Relaxed crystal structures

TiVO4 (P2/c), relaxed in r2SCAN+U:
{"group": "P2/c", "cell": {"a": 4.512, "b": 5.415, "c": 4.928, "beta": 90.9}, "sites": [["Ti", "2f", 0.5, 0.6732, 0.25], ["V", "2e", 0, 0.1652, 0.25], ["O", "4g", 0.2242, 0.879, 0.4169], ["O", "4g", 0.2712, 0.373, 0.4136]]}

Ga2VO4 (Imma), relaxed in r2SCAN+U:
{"group": "Imma", "cell": {"a": 5.754, "b": 6.038, "c": 8.413}, "sites": [["Ga", "4a", 0, 0, 0], ["Ga", "4e", 0, 0.25, 0.6357], ["V", "4c", 0.25, 0.25, 0.25], ["O", "8h", 0, -0.002, 0.2333], ["O", "8i", 0.2359, 0.25, 0.9992]]}

FeV2O6 (C2/m), relaxed in r2SCAN+U:
{"group": "C2/m", "cell": {"a": 9.301, "b": 3.493, "c": 6.699, "beta": 110.43}, "sites": [["Fe", "2a", 0, 0, 0], ["V", "4i", 0.8027, 0, 0.3408], ["O", "4i", 0.6534, 0, 0.114], ["O", "4i", 0.9603, 0, 0.2745], ["O", "4i", 0.6951, 0, 0.5673]]}
